Relaxed crystal structures

Ag2PbZnTe3S (Cm), relaxed in r2SCAN+rVV10:
{"group": "Cm", "cell": {"a": 8.528, "b": 8.838, "c": 7.62, "beta": 123.79}, "sites": [["Ag", "4b", 0, 0.225, 0], ["Zn", "2a", 0.4569, 0, 0.4523], ["Pb", "2a", 0.9991, 0, 0.4782], ["Te", "2a", 0.5881, 0, 0.2073], ["Te", "4b", 0.1114, 0.2752, 0.7279], ["S", "2a", 0.1309, 0, 0.2369]]}

ZnAu2SnTe3S (Cm), relaxed in r2SCAN+rVV10:
{"group": "Cm", "cell": {"a": 8.493, "b": 8.706, "c": 7.479, "beta": 124.46}, "sites": [["Au", "4b", 0, 0.2258, 0], ["Zn", "2a", 0.4979, 0, 0.4568], ["Sn", "2a", 1.0305, 0, 0.463], ["Te", "2a", 0.6288, 0, 0.2063], ["Te", "4b", 0.1211, 0.2604, 0.7219], ["S", "2a", 0.1576, 0, 0.2315]]}

ZnAu2SnTe3S (Cc), relaxed in r2SCAN+rVV10:
{"group": "Cc", "cell": {"a": 8.517, "b": 8.44, "c": 15.331, "beta": 123.47}, "sites": [["Au", "4a", 0.119, 0.2369, 0.085], ["Au", "4a", 0.9535, 0.2622, 0.418], ["Zn", "4a", 0.4972, 0.0023, 0.2347], ["Sn", "4a", 0.0307, 0.0026, 0.2386], ["Te", "4a", 0.6325, 0.0398, 0.1091], ["Te", "4a", 0.1958, 0.2662, 0.3676], ["Te", "4a", 0.1141, 0.7428, 0.3714], ["S", "4a", 0.1635, 0.9682, 0.1284]]}

Ag2ZnSnSe3S (Cm), relaxed in r2SCAN+rVV10:
{"group": "Cm", "cell": {"a": 7.945, "b": 8.061, "c": 7.395, "beta": 122.48}, "sites": [["Ag", "4b", 0, 0.2318, 0], ["Zn", "2a", 0.4823, 0, 0.4816], ["Sn", "2a", 0.9927, 0, 0.489], ["Se", "2a", 0.6119, 0, 0.2438], ["Se", "4b", 0.1102, 0.259, 0.724], ["S", "2a", 0.1338, 0, 0.2657]]}

Ag2CdSnS4 (I-42m), relaxed in r2SCAN+rVV10:
{"group": "I-42m", "cell": {"a": 5.703, "c": 11.893}, "sites": [["Ag", "4d", 0, 0.5, 0.25], ["Cd", "2a", 0, 0, 0], ["Sn", "2b", 0, 0, 0.5], ["S", "8i", 0.26, 0.26, 0.1216]]}
